Relaxed structures from a DFT study of CHC(O)CHO adsorbed on Cu(111)

They can include metastable forms and reference structures, such as a clean host or a free molecule. Learned potentials proposed many of the starting structures, and made any amorphous part.

A slab (C3Cu64H2O2), relaxed in rev-vdW-DF2 with the first 32 atoms held:
71
Lattice="10.2041 0 0 -5.102 8.837 0 0 0 25" pbc="T T F"
Cu 1.276 0.736 6
Cu 3.826 0.736 6
Cu 6.378 0.736 6
Cu 8.929 0.736 6
Cu 0 2.946 6
Cu 2.551 2.946 6
Cu 5.102 2.946 6
Cu 7.653 2.946 6
Cu -1.276 5.155 6
Cu 1.275 5.155 6
Cu 3.826 5.155 6
Cu 6.378 5.155 6
Cu -2.551 7.364 6
Cu 0 7.364 6
Cu 2.551 7.364 6
Cu 5.102 7.364 6
Cu 0 0 8.083
Cu 2.551 0 8.083
Cu 5.102 0 8.083
Cu 7.653 0 8.083
Cu -1.276 2.209 8.083
Cu 1.275 2.209 8.083
Cu 3.826 2.209 8.083
Cu 6.378 2.209 8.083
Cu -2.551 4.418 8.083
Cu 0 4.418 8.083
Cu 2.551 4.418 8.083
Cu 5.102 4.418 8.083
Cu -3.827 6.628 8.083
Cu -1.276 6.628 8.083
Cu 1.276 6.628 8.083
Cu 3.826 6.628 8.083
Cu 5.091 1.491 10.133
Cu -1.312 3.707 10.104
Cu 6.348 3.699 10.139
Cu -2.59 5.909 10.123
Cu 5.063 5.913 10.131
Cu -1.295 8.103 10.137
Cu 1.262 8.116 10.149
Cu -0.015 1.479 10.164
Cu 2.527 1.49 10.156
Cu 7.659 1.485 10.169
Cu 1.242 3.695 10.201
Cu 3.776 3.69 10.169
Cu 0.001 5.894 10.176
Cu 2.513 5.895 10.174
Cu -3.856 8.127 10.162
Cu 3.801 8.145 10.192
Cu -0.177 3.032 12.127
Cu 1.306 0.666 12.214
Cu 3.868 0.718 12.158
Cu 6.361 0.742 12.194
Cu 5.081 2.955 12.198
Cu 7.562 2.989 12.193
Cu -1.343 5.219 12.157
Cu 3.817 5.177 12.2
Cu 6.334 5.179 12.202
Cu -2.562 7.358 12.195
Cu -0.01 7.379 12.212
Cu 2.532 7.39 12.206
Cu 5.078 7.357 12.21
Cu 2.566 2.967 12.254
Cu 1.265 5.183 12.342
Cu 8.922 0.73 12.401
O 1.597 1.968 13.779
C -0.829 1.986 13.877
C 0.439 2.473 14.206
H 8.573 2.402 14.509
O 1.095 4.758 14.505
C 0.488 3.767 14.935
H -0.126 3.858 15.856

A slab (C3Cu64H2O2), relaxed in rev-vdW-DF2 with the first 32 atoms held:
71
Lattice="10.2041 0 0 -5.102 8.837 0 0 0 25" pbc="T T F"
Cu 1.276 0.736 6
Cu 3.826 0.736 6
Cu 6.378 0.736 6
Cu 8.929 0.736 6
Cu 0 2.946 6
Cu 2.551 2.946 6
Cu 5.102 2.946 6
Cu 7.653 2.946 6
Cu -1.276 5.155 6
Cu 1.275 5.155 6
Cu 3.826 5.155 6
Cu 6.378 5.155 6
Cu -2.551 7.364 6
Cu 0 7.364 6
Cu 2.551 7.364 6
Cu 5.102 7.364 6
Cu 0 0 8.083
Cu 2.551 0 8.083
Cu 5.102 0 8.083
Cu 7.653 0 8.083
Cu -1.276 2.209 8.083
Cu 1.275 2.209 8.083
Cu 3.826 2.209 8.083
Cu 6.378 2.209 8.083
Cu -2.551 4.418 8.083
Cu 0 4.418 8.083
Cu 2.551 4.418 8.083
Cu 5.102 4.418 8.083
Cu -3.827 6.628 8.083
Cu -1.276 6.628 8.083
Cu 1.276 6.628 8.083
Cu 3.826 6.628 8.083
Cu -0.024 1.489 10.147
Cu 7.623 1.482 10.141
Cu -1.299 3.699 10.138
Cu 6.351 3.696 10.135
Cu -0.03 5.905 10.136
Cu 5.079 5.905 10.139
Cu -3.848 8.115 10.141
Cu -1.304 8.114 10.133
Cu 1.242 8.11 10.137
Cu 3.8 8.111 10.144
Cu 2.525 1.507 10.177
Cu 5.072 1.506 10.167
Cu 1.27 3.686 10.174
Cu 3.795 3.694 10.186
Cu -2.6 5.895 10.17
Cu 2.544 5.892 10.166
Cu 1.229 0.734 12.199
Cu 3.797 0.719 12.187
Cu 6.35 0.738 12.195
Cu 8.892 0.75 12.211
Cu 5.131 2.937 12.245
Cu 7.652 2.945 12.185
Cu -0.055 2.958 12.195
Cu -1.315 5.171 12.199
Cu 1.219 5.194 12.186
Cu 6.341 5.17 12.249
Cu -2.587 7.377 12.2
Cu -0.04 7.377 12.207
Cu 2.508 7.395 12.198
Cu 5.072 7.416 12.19
Cu 2.483 2.939 12.299
Cu 3.812 5.242 12.254
C 4.895 4.311 13.722
O 2.808 3.18 14.222
H 5.697 4.756 14.343
C 3.891 3.797 14.566
C 4.044 3.952 16.07
H 3.195 3.509 16.644
O 4.985 4.495 16.606

A slab (C3Cu64H2O2), relaxed in rev-vdW-DF2 with the first 32 atoms held:
71
Lattice="10.2041 0 0 -5.102 8.837 0 0 0 25" pbc="T T F"
Cu 1.276 0.736 6
Cu 3.826 0.736 6
Cu 6.378 0.736 6
Cu 8.929 0.736 6
Cu 0 2.946 6
Cu 2.551 2.946 6
Cu 5.102 2.946 6
Cu 7.653 2.946 6
Cu -1.276 5.155 6
Cu 1.275 5.155 6
Cu 3.826 5.155 6
Cu 6.378 5.155 6
Cu -2.551 7.364 6
Cu 0 7.364 6
Cu 2.551 7.364 6
Cu 5.102 7.364 6
Cu 0 0 8.083
Cu 2.551 0 8.083
Cu 5.102 0 8.083
Cu 7.653 0 8.083
Cu -1.276 2.209 8.083
Cu 1.275 2.209 8.083
Cu 3.826 2.209 8.083
Cu 6.378 2.209 8.083
Cu -2.551 4.418 8.083
Cu 0 4.418 8.083
Cu 2.551 4.418 8.083
Cu 5.102 4.418 8.083
Cu -3.827 6.628 8.083
Cu -1.276 6.628 8.083
Cu 1.276 6.628 8.083
Cu 3.826 6.628 8.083
Cu -0.033 1.488 10.136
Cu 5.077 1.488 10.139
Cu -1.306 3.697 10.133
Cu 1.239 3.693 10.137
Cu 3.798 3.694 10.144
Cu 6.353 3.698 10.141
Cu 2.518 5.902 10.141
Cu 5.076 5.908 10.147
Cu 1.246 8.115 10.136
Cu 3.8 8.119 10.139
Cu 2.541 1.474 10.166
Cu 7.602 1.478 10.17
Cu -2.58 5.927 10.177
Cu -0.033 5.926 10.168
Cu -3.836 8.105 10.174
Cu -1.309 8.114 10.186
Cu 1.215 0.778 12.185
Cu 6.338 0.754 12.249
Cu 8.885 0.754 12.199
Cu -0.044 2.961 12.207
Cu 2.503 2.979 12.198
Cu 5.069 3 12.191
Cu 7.613 2.96 12.2
Cu -1.309 5.14 12.188
Cu 1.243 5.159 12.196
Cu 3.786 5.17 12.211
Cu 6.327 5.154 12.199
Cu 0.022 7.358 12.249
Cu 2.544 7.365 12.185
Cu 5.042 7.378 12.195
Cu 3.808 0.826 12.252
Cu -2.623 7.359 12.298
C -0.215 8.728 13.725
O -2.318 7.625 14.22
H 5.687 0.341 14.346
C -1.24 8.249 14.566
C -1.116 8.457 16.065
O 4.926 0.162 16.602
H -1.989 8.055 16.635

A slab (C3Cu64H2O2), relaxed in rev-vdW-DF2 with the first 32 atoms held:
71
Lattice="10.2041 0 0 -5.102 8.837 0 0 0 25" pbc="T T F"
Cu 1.276 0.736 6
Cu 3.826 0.736 6
Cu 6.378 0.736 6
Cu 8.929 0.736 6
Cu 0 2.946 6
Cu 2.551 2.946 6
Cu 5.102 2.946 6
Cu 7.653 2.946 6
Cu -1.276 5.155 6
Cu 1.275 5.155 6
Cu 3.826 5.155 6
Cu 6.378 5.155 6
Cu -2.551 7.364 6
Cu 0 7.364 6
Cu 2.551 7.364 6
Cu 5.102 7.364 6
Cu 0 0 8.083
Cu 2.551 0 8.083
Cu 5.102 0 8.083
Cu 7.653 0 8.083
Cu -1.276 2.209 8.083
Cu 1.275 2.209 8.083
Cu 3.826 2.209 8.083
Cu 6.378 2.209 8.083
Cu -2.551 4.418 8.083
Cu 0 4.418 8.083
Cu 2.551 4.418 8.083
Cu 5.102 4.418 8.083
Cu -3.827 6.628 8.083
Cu -1.276 6.628 8.083
Cu 1.276 6.628 8.083
Cu 3.826 6.628 8.083
Cu 5.082 1.481 10.134
Cu -1.307 3.702 10.137
Cu 1.254 3.696 10.143
Cu 3.812 3.689 10.129
Cu 6.355 3.701 10.146
Cu -0.028 5.916 10.148
Cu 2.526 5.906 10.143
Cu 5.076 5.901 10.124
Cu 1.244 8.122 10.14
Cu -0.03 1.483 10.165
Cu 2.519 1.483 10.157
Cu 7.652 1.471 10.182
Cu -2.58 5.926 10.156
Cu -3.858 8.117 10.175
Cu -1.331 8.107 10.183
Cu 3.816 8.117 10.187
Cu 3.831 0.775 12.204
Cu 6.35 0.759 12.217
Cu 1.312 0.858 12.201
Cu -0.037 3.034 12.168
Cu 2.539 2.997 12.19
Cu 5.078 2.96 12.201
Cu 7.625 2.976 12.206
Cu 3.761 5.126 12.18
Cu 6.35 5.135 12.201
Cu -1.301 5.184 12.196
Cu 1.235 5.188 12.214
Cu 5.012 7.237 12.199
Cu -0.043 7.391 12.212
Cu 2.475 7.369 12.186
Cu 8.883 0.765 12.313
Cu -2.576 7.408 12.343
O 0.161 0.476 13.79
C -3.844 7.153 13.832
C 5.398 8.075 14.268
H 6.409 6.26 14.476
C 4.396 7.667 15.309
O 3.365 8.275 15.518
H 4.652 6.727 15.857

A slab (C3Cu64H2O2), relaxed in rev-vdW-DF2 with the first 32 atoms held:
71
Lattice="10.2041 0 0 -5.102 8.837 0 0 0 25" pbc="T T F"
Cu 1.276 0.736 6
Cu 3.826 0.736 6
Cu 6.378 0.736 6
Cu 8.929 0.736 6
Cu 0 2.946 6
Cu 2.551 2.946 6
Cu 5.102 2.946 6
Cu 7.653 2.946 6
Cu -1.276 5.155 6
Cu 1.275 5.155 6
Cu 3.826 5.155 6
Cu 6.378 5.155 6
Cu -2.551 7.364 6
Cu 0 7.364 6
Cu 2.551 7.364 6
Cu 5.102 7.364 6
Cu 0 0 8.083
Cu 2.551 0 8.083
Cu 5.102 0 8.083
Cu 7.653 0 8.083
Cu -1.276 2.209 8.083
Cu 1.275 2.209 8.083
Cu 3.826 2.209 8.083
Cu 6.378 2.209 8.083
Cu -2.551 4.418 8.083
Cu 0 4.418 8.083
Cu 2.551 4.418 8.083
Cu 5.102 4.418 8.083
Cu -3.827 6.628 8.083
Cu -1.276 6.628 8.083
Cu 1.276 6.628 8.083
Cu 3.826 6.628 8.083
Cu 2.522 1.487 10.136
Cu 5.076 1.491 10.139
Cu 1.25 3.697 10.139
Cu 6.345 3.697 10.136
Cu -2.587 5.902 10.137
Cu -0.029 5.903 10.144
Cu 2.527 5.907 10.141
Cu 5.071 5.906 10.133
Cu -1.308 8.111 10.141
Cu 1.249 8.117 10.147
Cu -0.034 1.486 10.186
Cu 7.644 1.477 10.174
Cu -1.285 3.683 10.166
Cu 3.775 3.687 10.17
Cu -3.859 8.135 10.168
Cu 3.798 8.136 10.177
Cu 1.298 0.73 12.248
Cu 3.82 0.737 12.185
Cu 6.318 0.75 12.195
Cu 2.511 2.963 12.249
Cu 5.058 2.963 12.199
Cu 7.593 2.987 12.185
Cu -1.323 5.187 12.198
Cu 1.242 5.208 12.191
Cu 3.787 5.169 12.2
Cu 6.334 5.17 12.207
Cu 5.069 7.348 12.188
Cu -2.583 7.368 12.195
Cu -0.041 7.379 12.211
Cu 2.501 7.363 12.199
Cu 8.856 0.731 12.298
Cu -0.019 3.034 12.253
C 1.059 2.1 13.725
O 9.166 0.986 14.221
H 1.86 2.548 14.346
C 0.042 1.607 14.567
C 0.175 1.796 16.068
H -0.693 1.385 16.639
O 1.118 2.334 16.606
